Relaxed structures: P4/nmm PbBrF(001) on Pn-3m Cu2O(110)

3 cells of PbBrF(001) on 2 of Cu2O(110), with [100] along [001]; the film is strained by +1.6% and −4.2% in the plane and +2.4% along its normal. The learned potential PET-MAD placed the film on the substrate, for up to three pairs of terminations. DFT then relaxed up to 6 Å on each side of the interface, with the rest of the substrate held and the rest of the film rigid, and the same atoms of each slab alone.

The strained slab of P4/nmm PbBrF(001) alone (18 Br, 18 F and 18 Pb atoms), relaxed in r2SCAN+rVV10:
54
Lattice="4.2398 0 0 0 11.9919 0 0 0 34.56" pbc="T T F"
Br 2.453 2.939 6.77
Br 2.454 6.937 6.773
Br 2.453 10.934 6.772
Pb 0.331 0.939 8.069
Pb 0.33 4.935 8.069
Pb 0.331 8.934 8.07
F 2.454 0.94 9.531
F 2.453 4.935 9.53
F 2.454 8.935 9.529
F 0.332 2.938 9.555
F 0.332 6.935 9.556
F 0.333 10.933 9.557
Pb 2.452 2.938 11.022
Pb 2.452 6.934 11.021
Pb 2.453 10.932 11.021
Br 0.331 0.938 12.259
Br 0.331 4.935 12.259
Br 0.331 8.932 12.259
Br 2.451 2.938 14.567
Br 2.451 6.935 14.567
Br 2.451 10.932 14.567
Pb 0.332 0.939 15.795
Pb 0.332 4.936 15.795
Pb 0.332 8.933 15.795
F 2.45 0.939 17.266
F 0.331 2.937 17.292
F 2.45 4.937 17.266
F 0.331 6.934 17.292
F 2.45 8.934 17.266
F 0.331 10.932 17.292
Pb 2.452 2.937 18.762
Pb 2.452 6.934 18.762
Pb 2.452 10.931 18.762
Br 0.331 0.938 19.992
Br 0.331 4.935 19.992
Br 0.331 8.932 19.992
Br 2.451 2.938 22.299
Br 2.451 6.935 22.299
Br 2.451 10.932 22.299
Pb 0.333 0.941 23.539
Pb 0.333 4.938 23.539
Pb 0.333 8.935 23.539
F 2.454 0.941 25.013
F 0.336 2.94 25.041
F 2.454 4.939 25.013
F 0.336 6.937 25.041
F 2.454 8.936 25.013
F 0.336 10.934 25.041
Pb 2.449 2.936 26.52
Pb 2.449 6.934 26.52
Pb 2.449 10.931 26.52
Br 0.334 0.943 27.831
Br 0.334 4.941 27.831
Br 0.334 8.938 27.831
